Relaxed surfaces of Pd2Na4O (Pmma)

Miller indices refer to the conventional cell with roughly a = 3.9 Å, b = 3.9 Å, c = 14.8 Å. A slab's termination, or an adsorbate's site, needn't be the most stable one. Unless it was free, the lattice is the bulk crystal's, which may come from another functional.

A (001) slab (8 Na, 2 O and 4 Pd atoms), relaxed in r2SCAN:
14
Lattice="3.9706 0 0 0 4.01 0 0 0 26.8636" pbc="T T F"
Na 2.978 0 7.418
Na 0.993 2.005 7.505
O 0.993 0 8.644
Na 2.978 0 10.241
Na 0.993 2.005 10.294
Pd 2.978 2.005 12.448
Pd 0.993 0 12.506
Pd 2.978 0 14.358
Pd 0.993 2.005 14.416
Na 0.993 0 16.622
Na 2.978 2.005 16.57
O 2.978 0 18.22
Na 0.993 0 19.445
Na 2.978 2.005 19.358
